Relaxed crystal structures

Ag16AlB15Se32 (I-4), relaxed in r2SCANh:
{"group": "I-4", "cell": {"a": 11.633, "c": 18.292}, "sites": [["Ag", "2a", 0, 0, 0], ["Ag", "2b", 0, 0, 0.5], ["Ag", "4f", 0, 0.5, 0.0031], ["Ag", "8g", 0.0004, 0.2463, 0.1194], ["Ag", "8g", 0.0044, 0.2505, 0.6288], ["Ag", "8g", 0.2426, 0.2566, 0.746], ["Al", "2c", 0, 0.5, 0.25], ["B", "2d", 0, 0.5, 0.75], ["B", "4e", 0, 0, 0.2481], ["B", "8g", 0.0015, 0.7483, 0.8771], ["B", "8g", 0.008, 0.2412, 0.3775], ["B", "8g", 0.2445, 0.7496, 0.4987], ["Se", "8g", 0.0808, 0.8751, 0.3108], ["Se", "8g", 0.0823, 0.3757, 0.8135], ["Se", "8g", 0.084, 0.8751, 0.8155], ["Se", "8g", 0.0987, 0.3603, 0.319], ["Se", "8g", 0.1201, 0.669, 0.4349], ["Se", "8g", 0.1231, 0.1707, 0.9407], ["Se", "8g", 0.1274, 0.6644, 0.939], ["Se", "8g", 0.1289, 0.1564, 0.4399]]}

Ag16CdB15Se32 (I-4), relaxed in r2SCANh:
{"group": "I-4", "cell": {"a": 11.651, "c": 18.353}, "sites": [["Ag", "2a", 0, 0, 0], ["Ag", "2b", 0, 0, 0.5], ["Ag", "4f", 0, 0.5, 0.0086], ["Ag", "8g", 0.0028, 0.2432, 0.1139], ["Ag", "8g", 0.0078, 0.7507, 0.6337], ["Ag", "8g", 0.2381, 0.2577, 0.7553], ["Cd", "2c", 0, 0.5, 0.25], ["B", "2d", 0, 0.5, 0.75], ["B", "4e", 0, 0, 0.245], ["B", "8g", 0.0026, 0.2548, 0.8793], ["B", "8g", 0.013, 0.7637, 0.3777], ["B", "8g", 0.24, 0.2497, 0.4962], ["Se", "8g", 0.0781, 0.1256, 0.3074], ["Se", "8g", 0.0814, 0.6239, 0.8136], ["Se", "8g", 0.0838, 0.1247, 0.82], ["Se", "8g", 0.1104, 0.6489, 0.3245], ["Se", "8g", 0.1172, 0.3279, 0.4314], ["Se", "8g", 0.121, 0.8234, 0.9448], ["Se", "8g", 0.1295, 0.3391, 0.9401], ["Se", "8g", 0.1314, 0.8505, 0.4416]]}

LuAg16B15Se32 (I-4), relaxed in r2SCANh:
{"group": "I-4", "cell": {"a": 11.675, "c": 18.397}, "sites": [["Ag", "2a", 0, 0, 0], ["Ag", "2b", 0, 0, 0.5], ["Ag", "4f", 0, 0.5, 0.0061], ["Ag", "8g", 0.002, 0.2443, 0.1158], ["Ag", "8g", 0.0085, 0.7494, 0.6325], ["Ag", "8g", 0.235, 0.7384, 0.7416], ["Lu", "2c", 0, 0.5, 0.25], ["B", "2d", 0, 0.5, 0.75], ["B", "4e", 0, 0, 0.2464], ["B", "8g", 0.0031, 0.2533, 0.879], ["B", "8g", 0.0167, 0.7661, 0.3792], ["B", "8g", 0.2391, 0.2517, 0.497], ["Se", "8g", 0.0766, 0.1249, 0.3097], ["Se", "8g", 0.0806, 0.6236, 0.8143], ["Se", "8g", 0.0838, 0.1248, 0.8182], ["Se", "8g", 0.113, 0.6527, 0.3229], ["Se", "8g", 0.1148, 0.3288, 0.4318], ["Se", "8g", 0.1204, 0.8246, 0.9443], ["Se", "8g", 0.1303, 0.3364, 0.94], ["Se", "8g", 0.1333, 0.8517, 0.4423]]}

Ag16AlB15Se32 (I-4), relaxed in r2SCAN:
{"group": "I-4", "cell": {"a": 11.605, "c": 18.469}, "sites": [["Ag", "2a", 0, 0, 0], ["Ag", "2b", 0, 0, 0.5], ["Ag", "4f", 0, 0.5, 0.0033], ["Ag", "8g", 0.0006, 0.2465, 0.1195], ["Ag", "8g", 0.0047, 0.2506, 0.6288], ["Ag", "8g", 0.2427, 0.2567, 0.7461], ["Al", "2c", 0, 0.5, 0.25], ["B", "2d", 0, 0.5, 0.75], ["B", "4e", 0, 0, 0.2481], ["B", "8g", 0.0013, 0.7483, 0.8771], ["B", "8g", 0.0079, 0.2412, 0.3775], ["B", "8g", 0.2447, 0.7498, 0.4988], ["Se", "8g", 0.0814, 0.8751, 0.3108], ["Se", "8g", 0.083, 0.3758, 0.8134], ["Se", "8g", 0.0845, 0.875, 0.8155], ["Se", "8g", 0.0992, 0.3603, 0.3191], ["Se", "8g", 0.1203, 0.6685, 0.4351], ["Se", "8g", 0.1232, 0.1699, 0.9406], ["Se", "8g", 0.1272, 0.6637, 0.9391], ["Se", "8g", 0.1288, 0.1559, 0.4397]]}

TlAg16B15Se32 (I-4), relaxed in r2SCAN:
{"group": "I-4", "cell": {"a": 11.65, "c": 18.5}, "sites": [["Tl", "2a", 0, 0, 0], ["Ag", "2c", 0, 0.5, 0.25], ["Ag", "2d", 0, 0.5, 0.75], ["Ag", "4e", 0, 0, 0.2419], ["Ag", "8g", 0.0006, 0.2671, 0.1426], ["Ag", "8g", 0.0131, 0.2533, 0.6143], ["Ag", "8g", 0.2368, 0.7595, 0.4942], ["B", "2b", 0, 0, 0.5], ["B", "4f", 0, 0.5, 0.0054], ["B", "8g", 0.0035, 0.757, 0.3704], ["B", "8g", 0.0169, 0.2631, 0.8725], ["B", "8g", 0.2365, 0.7491, 0.7535], ["Se", "8g", 0.0751, 0.6287, 0.9443], ["Se", "8g", 0.0821, 0.1224, 0.4356], ["Se", "8g", 0.0834, 0.6264, 0.4302], ["Se", "8g", 0.1149, 0.828, 0.8193], ["Se", "8g", 0.1183, 0.146, 0.9224], ["Se", "8g", 0.1187, 0.3203, 0.3033], ["Se", "8g", 0.1315, 0.8404, 0.3095], ["Se", "8g", 0.1333, 0.3529, 0.8105]]}

Ag16InB15Se32 (I-4), relaxed in r2SCANh:
{"group": "I-4", "cell": {"a": 11.663, "c": 18.336}, "sites": [["Ag", "2a", 0, 0, 0], ["Ag", "2b", 0, 0, 0.5], ["Ag", "4f", 0, 0.5, 0.0065], ["Ag", "8g", 0.0008, 0.2368, 0.1105], ["Ag", "8g", 0.0099, 0.2479, 0.6336], ["Ag", "8g", 0.2386, 0.7406, 0.7557], ["In", "2c", 0, 0.5, 0.25], ["B", "2d", 0, 0.5, 0.75], ["B", "4e", 0, 0, 0.2456], ["B", "8g", 0.0031, 0.7447, 0.8789], ["B", "8g", 0.0145, 0.2379, 0.3775], ["B", "8g", 0.2387, 0.7504, 0.4972], ["Se", "8g", 0.0763, 0.8725, 0.3073], ["Se", "8g", 0.0814, 0.3769, 0.8141], ["Se", "8g", 0.0831, 0.8742, 0.8186], ["Se", "8g", 0.1126, 0.3558, 0.3252], ["Se", "8g", 0.1159, 0.6716, 0.432], ["Se", "8g", 0.1199, 0.1775, 0.9451], ["Se", "8g", 0.1307, 0.6617, 0.9399], ["Se", "8g", 0.132, 0.1499, 0.4398]]}

Ag16GaB15Se32 (I-4), relaxed in r2SCANh:
{"group": "I-4", "cell": {"a": 11.639, "c": 18.265}, "sites": [["Ag", "2a", 0, 0, 0], ["Ag", "2b", 0, 0, 0.5], ["Ag", "4f", 0, 0.5, 0.0038], ["Ag", "8g", 0.0009, 0.2446, 0.1178], ["Ag", "8g", 0.0051, 0.25, 0.6295], ["Ag", "8g", 0.2426, 0.7433, 0.754], ["Ga", "2c", 0, 0.5, 0.25], ["B", "2d", 0, 0.5, 0.75], ["B", "4e", 0, 0, 0.2476], ["B", "8g", 0.0015, 0.7476, 0.8773], ["B", "8g", 0.0083, 0.2411, 0.3771], ["B", "8g", 0.2439, 0.75, 0.4985], ["Se", "8g", 0.0805, 0.8747, 0.3101], ["Se", "8g", 0.0823, 0.3759, 0.8135], ["Se", "8g", 0.0838, 0.8749, 0.816], ["Se", "8g", 0.1008, 0.3605, 0.3203], ["Se", "8g", 0.1198, 0.6694, 0.4346], ["Se", "8g", 0.1228, 0.1715, 0.9413], ["Se", "8g", 0.1277, 0.6637, 0.9391], ["Se", "8g", 0.1291, 0.1559, 0.4396]]}

Ag16ZnB15Se32 (I-4), relaxed in r2SCANh:
{"group": "I-4", "cell": {"a": 11.616, "c": 18.326}, "sites": [["Ag", "2a", 0, 0, 0], ["Ag", "2b", 0, 0, 0.5], ["Ag", "4f", 0, 0.5, 0.0063], ["Ag", "8g", 0.0028, 0.2495, 0.1198], ["Ag", "8g", 0.0035, 0.7491, 0.6302], ["Ag", "8g", 0.243, 0.2546, 0.7535], ["Zn", "2c", 0, 0.5, 0.25], ["B", "2d", 0, 0.5, 0.75], ["B", "4e", 0, 0, 0.2469], ["B", "8g", 0.0014, 0.2523, 0.8778], ["B", "8g", 0.0097, 0.7602, 0.3769], ["B", "8g", 0.2439, 0.2499, 0.4971], ["Se", "8g", 0.081, 0.124, 0.3101], ["Se", "8g", 0.0825, 0.6249, 0.8128], ["Se", "8g", 0.0845, 0.1241, 0.8178], ["Se", "8g", 0.0993, 0.6427, 0.3195], ["Se", "8g", 0.1199, 0.3298, 0.4333], ["Se", "8g", 0.1234, 0.8284, 0.9418], ["Se", "8g", 0.127, 0.3374, 0.9392], ["Se", "8g", 0.1295, 0.8454, 0.4413]]}

Ag16ScB15Se32 (I-4), relaxed in r2SCANh:
{"group": "I-4", "cell": {"a": 11.651, "c": 18.393}, "sites": [["Ag", "2a", 0, 0, 0], ["Ag", "2b", 0, 0, 0.5], ["Ag", "4f", 0, 0.5, 0.0048], ["Ag", "8g", 0.0022, 0.2501, 0.12], ["Ag", "8g", 0.006, 0.7477, 0.6301], ["Ag", "8g", 0.2369, 0.7406, 0.7431], ["Sc", "2c", 0, 0.5, 0.25], ["B", "2d", 0, 0.5, 0.75], ["B", "4e", 0, 0, 0.2475], ["B", "8g", 0.0023, 0.2513, 0.878], ["B", "8g", 0.0127, 0.7648, 0.3792], ["B", "8g", 0.2423, 0.2517, 0.4979], ["Se", "8g", 0.0793, 0.1234, 0.3112], ["Se", "8g", 0.0809, 0.6243, 0.8139], ["Se", "8g", 0.0845, 0.124, 0.8169], ["Se", "8g", 0.1048, 0.651, 0.32], ["Se", "8g", 0.1174, 0.3297, 0.4334], ["Se", "8g", 0.1225, 0.8282, 0.9418], ["Se", "8g", 0.1282, 0.3352, 0.9397], ["Se", "8g", 0.1317, 0.8485, 0.4421]]}
